Relaxed structures: RaSrBr4

In RaSrBr4, a fraction x of the Sr atoms was replaced by Ca. Every composition used one cell of 12 atoms with 2 of these sites, and the atoms and the lattice relaxed.

RaSrBr4 (R-3m), relaxed in optB86b-vdW (VASP):
{"group": "R-3m", "cell": {"a": 5.386, "c": 26.168}, "sites": [["Br", "6c", 0, 0, 0.1301], ["Br", "6c", 0, 0, 0.38], ["Ra", "3a", 0, 0, 0], ["Sr", "3b", 0, 0, 0.5]]}

RaSrBr4 (R-3m), relaxed in r2SCAN+D4 (our DFT code):
{"group": "R-3m", "cell": {"a": 5.411, "c": 26.279}, "sites": [["Br", "6c", 0, 0, 0.1302], ["Br", "6c", 0, 0, 0.3802], ["Ra", "3a", 0, 0, 0], ["Sr", "3b", 0, 0, 0.5]]}

RaSrBr4 (R-3m), relaxed in HSE06 (our DFT code):
{"group": "R-3m", "cell": {"a": 5.437, "c": 26.401}, "sites": [["Br", "6c", 0, 0, 0.1299], ["Br", "6c", 0, 0, 0.38], ["Ra", "3a", 0, 0, 0], ["Sr", "3b", 0, 0, 0.5]]}

Ra2SrCaBr8 (C2/m), relaxed in PBEsol (our DFT code):
{"group": "C2/m", "cell": {"a": 17.357, "b": 5.326, "c": 9.204, "beta": 100.06}, "sites": [["Br", "4i", 0.0523, 0.5, 0.6896], ["Br", "4i", 0.0528, 0, 0.1794], ["Br", "4i", 0.1748, 0.5, 0.0586], ["Br", "4i", 0.1807, 0, 0.561], ["Ca", "2b", 0, 0.5, 0], ["Ra", "4i", 0.2493, 0, 0.2476], ["Sr", "2c", 0, 0, 0.5]]}

Ra2SrCaBr8 (C2/m), relaxed in optB86b-vdW (VASP):
{"group": "C2/m", "cell": {"a": 17.432, "b": 5.378, "c": 9.248, "beta": 99.91}, "sites": [["Br", "4i", 0.0517, 0.5, 0.6898], ["Br", "4i", 0.0525, 0, 0.1791], ["Br", "4i", 0.1747, 0.5, 0.0593], ["Br", "4i", 0.1808, 0, 0.5621], ["Ca", "2b", 0, 0.5, 0], ["Ra", "4i", 0.2493, 0, 0.2475], ["Sr", "2c", 0, 0, 0.5]]}

Ra2SrCaBr8 (C2/m), relaxed in r2SCAN+D4 (our DFT code):
{"group": "C2/m", "cell": {"a": 17.497, "b": 5.403, "c": 9.298, "beta": 99.94}, "sites": [["Br", "4i", 0.0518, 0.5, 0.6892], ["Br", "4i", 0.0525, 0, 0.1792], ["Br", "4i", 0.1746, 0.5, 0.059], ["Br", "4i", 0.1806, 0, 0.5621], ["Ca", "2b", 0, 0.5, 0], ["Ra", "4i", 0.2492, 0, 0.2476], ["Sr", "2c", 0, 0, 0.5]]}

Ra2SrCaBr8 (C2/m), relaxed in HSE06 (our DFT code):
{"group": "C2/m", "cell": {"a": 17.602, "b": 5.42, "c": 9.352, "beta": 100.05}, "sites": [["Br", "4i", 0.0525, 0.5, 0.6896], ["Br", "4i", 0.0531, 0, 0.1798], ["Br", "4i", 0.1749, 0.5, 0.0585], ["Br", "4i", 0.1808, 0, 0.5616], ["Ca", "2b", 0, 0.5, 0], ["Ra", "4i", 0.2492, 0, 0.2477], ["Sr", "2c", 0, 0, 0.5]]}

RaCaBr4 (C2/m), relaxed in r2SCAN (our DFT code):
{"group": "C2/m", "cell": {"a": 9.329, "b": 5.386, "c": 9.055, "beta": 110.09}, "sites": [["Br", "4i", 0.1169, 0.5, 0.8506], ["Br", "4i", 0.1336, 0, 0.4009], ["Ca", "2d", 0, 0.5, 0.5], ["Ra", "2a", 0, 0, 0]]}

RaCaBr4 (started in C2/m), relaxed in PBEsol (our DFT code):
{"group": "R-3m", "cell": {"a": 5.295, "c": 25.21}, "sites": [["Br", "6c", 0, 0, 0.1334], ["Br", "6c", 0, 0, 0.383], ["Ca", "3b", 0, 0, 0.5], ["Ra", "3a", 0, 0, 0]]}

RaCaBr4 (C2/m), relaxed in r2SCAN+D4 (our DFT code):
{"group": "C2/m", "cell": {"a": 9.282, "b": 5.359, "c": 9.021, "beta": 110.05}, "sites": [["Br", "4i", 0.1168, 0.5, 0.8505], ["Br", "4i", 0.1337, 0, 0.401], ["Ca", "2d", 0, 0.5, 0.5], ["Ra", "2a", 0, 0, 0]]}

RaCaBr4 (started in C2/m), relaxed in HSE06 (our DFT code):
{"group": "R-3m", "cell": {"a": 5.385, "c": 25.566}, "sites": [["Br", "6c", 0, 0, 0.1331], ["Br", "6c", 0, 0, 0.3829], ["Ca", "3b", 0, 0, 0.5], ["Ra", "3a", 0, 0, 0]]}
